Relaxed structures: I4/mcm RbN3(100) on P63mc CdSe(10-10)

2 cells of RbN3(100) on 3 of CdSe(10-10), with [001] along [0001]; the film is strained by +3.8% and −4.2% in the plane and +0.9% along its normal. The learned potential PET-MAD placed the film on the substrate, for up to three pairs of terminations. DFT then relaxed up to 6 Å on each side of the interface, with the rest of the substrate held and the rest of the film rigid, and the same atoms of each slab alone.

The interface (36 Cd, 72 N, 24 Rb and 36 Se atoms), relaxed in r2SCAN+rVV10:
168
Lattice="0 7.0487 0 -12.9854 0 0 0 0 53.76" pbc="T T F"
Se -10.822 4.154 7.079
Se -6.494 4.154 7.079
Se -2.165 4.154 7.079
Cd -10.818 6.536 7.916
Cd -6.49 6.536 7.916
Cd -2.161 6.536 7.916
Cd -8.657 3.524 8.427
Cd -4.328 3.524 8.427
Cd 0 3.524 8.427
Se -8.656 0.805 8.547
Se -4.327 0.805 8.547
Se 0.001 0.805 8.547
Se -8.658 4.354 10.981
Se -4.329 4.354 10.981
Se -0.001 4.354 10.981
Cd -8.656 7.003 11.066
Cd -4.328 7.003 11.066
Cd 0.001 7.003 11.066
Se -10.821 0.87 12.259
Se -6.493 0.87 12.259
Se -2.164 0.87 12.259
Cd -10.821 3.523 12.259
Cd -6.493 3.523 12.259
Cd -2.164 3.523 12.259
Se -10.821 4.394 14.758
Se -6.493 4.394 14.758
Se -2.164 4.394 14.758
Cd -10.821 7.047 14.758
Cd -6.493 7.047 14.758
Cd -2.164 7.047 14.758
Se -8.657 0.87 16.007
Se -4.329 0.87 16.007
Se 0 0.87 16.007
Cd -8.657 3.523 16.007
Cd -4.329 3.523 16.007
Cd 0 3.523 16.007
Se -8.657 4.394 18.506
Se -4.329 4.394 18.506
Se 0 4.394 18.506
Cd -8.657 7.047 18.506
Cd -4.329 7.047 18.506
Cd 0 7.047 18.506
Se -10.821 0.87 19.756
Se -6.493 0.87 19.756
Se -2.164 0.87 19.756
Cd -10.821 3.523 19.756
Cd -6.493 3.523 19.756
Cd -2.164 3.523 19.756
Se -10.821 4.394 22.255
Se -6.493 4.394 22.255
Se -2.164 4.394 22.255
Cd -10.821 7.047 22.255
Cd -6.493 7.047 22.255
Cd -2.164 7.047 22.255
Cd -8.678 3.5 23.431
Cd -4.309 3.49 23.441
Se -4.331 0.842 23.5
Se -12.982 0.872 23.479
Se -8.661 0.863 23.509
Cd -12.982 3.534 23.569
Se -8.635 4.478 25.91
Se -4.275 4.31 25.974
Cd -12.938 7.046 25.972
Cd -4.301 6.99 26.006
Cd -8.782 0.132 26.071
Se -0.015 4.329 26.112
Cd -6.513 3.084 26.323
Cd -2.186 3.061 26.982
Cd -10.692 3.403 27.123
Se -6.492 0.726 27.229
Se -2.138 0.51 27.317
Se -10.898 0.844 27.413
N -10.65 4.969 28.911
N -2.457 3.246 29.359
N -8.877 2.494 29.647
N -9.867 5.388 29.681
N -4.384 6.012 29.679
Rb -6.608 4.258 29.898
N -3.365 2.897 30.02
Rb -0.215 0.938 30.093
N -9.849 2.499 30.293
Rb -0.111 4.484 30.26
N -3.404 6.11 30.3
Rb -6.695 0.709 30.488
N -9.111 5.824 30.468
N -4.254 2.563 30.71
N -10.845 2.515 30.935
N -2.409 6.208 30.941
N -1 2.594 32.46
N -7.499 2.704 32.533
N -12.288 6.225 32.473
N -5.805 5.886 32.563
Rb -9.883 0.808 33.155
Rb -3.419 0.828 33.166
Rb -3.358 4.344 33.154
Rb -9.925 4.354 33.153
N -0.181 2.583 33.305
N -0.123 6.18 33.316
N -6.66 2.652 33.356
N -6.651 5.987 33.372
N -12.344 2.574 34.147
N -5.812 2.597 34.172
N -7.509 6.092 34.175
N -0.946 6.136 34.157
N -9.34 2.582 35.45
N -2.848 2.582 35.45
N -10.463 6.112 35.451
N -3.97 6.112 35.451
Rb -6.638 0.823 36.486
Rb -0.145 0.823 36.486
N -9.892 2.586 36.487
N -3.399 2.586 36.487
Rb -6.639 4.346 36.484
Rb -0.146 4.346 36.484
N -9.9 6.111 36.482
N -3.407 6.111 36.482
N -10.443 2.587 37.523
N -3.951 2.587 37.523
N -9.338 6.109 37.513
N -2.846 6.109 37.513
N -7.217 2.587 38.606
N -0.724 2.587 38.606
N -12.586 6.106 38.606
N -6.094 6.106 38.606
Rb -9.885 0.821 39.64
Rb -3.393 0.821 39.64
N -6.654 2.587 39.637
N -0.161 2.587 39.637
Rb -9.884 4.347 39.642
Rb -3.392 4.347 39.642
N -6.645 6.11 39.642
N -0.153 6.11 39.642
N -12.585 2.585 40.668
N -6.092 2.585 40.668
N -7.197 6.111 40.679
N -0.704 6.111 40.679
N -9.34 2.582 41.761
N -2.848 2.582 41.761
N -10.463 6.112 41.762
N -3.97 6.112 41.762
N -10.043 2.585 42.7
N -3.551 2.585 42.7
N -9.758 6.112 42.699
N -3.265 6.112 42.699
Rb -6.654 0.825 42.932
Rb -0.161 0.825 42.932
Rb -6.653 4.347 42.93
Rb -0.161 4.347 42.93
N -10.757 2.586 43.636
N -4.264 2.586 43.636
N -9.044 6.112 43.634
N -2.551 6.112 43.634
N -7.578 2.59 45.277
N -1.085 2.59 45.277
N -12.215 6.108 45.273
N -5.723 6.108 45.273
Rb -9.894 0.821 45.919
Rb -3.401 0.821 45.919
Rb -9.9 4.348 45.923
Rb -3.408 4.348 45.923
N -6.613 2.583 45.964
N -0.12 2.583 45.964
N -6.686 6.106 45.962
N -0.194 6.106 45.962
N -12.151 2.578 46.634
N -5.658 2.578 46.634
N -7.64 6.105 46.633
N -1.147 6.105 46.633

The strained slab of I4/mcm RbN3(100) alone (72 N and 24 Rb atoms), relaxed in r2SCAN+rVV10:
96
Lattice="0 7.0487 0 -12.9854 0 0 0 0 30.24" pbc="T T F"
N -8.891 2.58 6.525
N -2.398 2.574 6.525
N -10.911 6.101 6.529
N -4.418 6.106 6.529
N -9.85 2.582 7.192
N -3.357 2.579 7.192
N -9.951 6.103 7.194
N -3.459 6.105 7.194
Rb -6.654 0.82 7.264
Rb -0.159 0.817 7.265
Rb -6.655 4.344 7.264
Rb -0.165 4.341 7.264
N -10.82 2.583 7.874
N -4.327 2.583 7.874
N -8.979 6.105 7.875
N -2.487 6.104 7.875
N -7.492 2.581 9.556
N -0.999 2.58 9.556
N -12.318 6.104 9.559
N -5.825 6.106 9.559
Rb -9.905 0.82 10.233
Rb -3.412 0.82 10.232
Rb -9.904 4.345 10.235
Rb -3.411 4.345 10.235
N -6.67 2.582 10.4
N -0.178 2.582 10.4
N -6.646 6.107 10.403
N -0.153 6.106 10.403
N -12.337 2.583 11.238
N -5.845 2.583 11.238
N -7.471 6.109 11.243
N -0.978 6.109 11.243
N -9.351 2.581 12.542
N -2.858 2.581 12.542
N -10.474 6.11 12.542
N -3.981 6.11 12.542
Rb -6.649 0.821 13.578
Rb -0.156 0.821 13.578
N -9.902 2.584 13.578
N -3.41 2.584 13.578
Rb -6.649 4.344 13.576
Rb -0.157 4.344 13.576
N -9.911 6.11 13.573
N -3.418 6.11 13.573
N -10.454 2.585 14.615
N -3.961 2.585 14.615
N -9.349 6.108 14.604
N -2.857 6.108 14.604
N -7.227 2.586 15.698
N -0.735 2.586 15.698
N -12.597 6.105 15.698
N -6.104 6.105 15.698
Rb -9.896 0.82 16.732
Rb -3.403 0.82 16.732
N -6.664 2.585 16.729
N -0.172 2.585 16.729
Rb -9.895 4.346 16.733
Rb -3.402 4.346 16.733
N -6.656 6.108 16.734
N -0.163 6.108 16.734
N -12.595 2.583 17.76
N -6.103 2.583 17.76
N -7.208 6.109 17.77
N -0.715 6.109 17.77
N -9.351 2.581 18.853
N -2.858 2.581 18.853
N -10.474 6.11 18.853
N -3.981 6.11 18.853
N -10.054 2.583 19.792
N -3.561 2.583 19.792
N -9.769 6.11 19.791
N -3.276 6.11 19.791
Rb -6.664 0.823 20.024
Rb -0.172 0.823 20.024
Rb -6.664 4.345 20.022
Rb -0.171 4.345 20.022
N -10.768 2.585 20.727
N -4.275 2.585 20.727
N -9.054 6.11 20.726
N -2.562 6.11 20.726
N -7.588 2.588 22.369
N -1.095 2.588 22.369
N -12.226 6.107 22.365
N -5.733 6.107 22.365
Rb -9.905 0.819 23.011
Rb -3.412 0.819 23.011
Rb -9.911 4.346 23.015
Rb -3.418 4.346 23.015
N -6.623 2.582 23.056
N -0.131 2.582 23.056
N -6.697 6.105 23.053
N -0.204 6.105 23.053
N -12.162 2.576 23.726
N -5.669 2.576 23.726
N -7.651 6.104 23.724
N -1.158 6.104 23.724
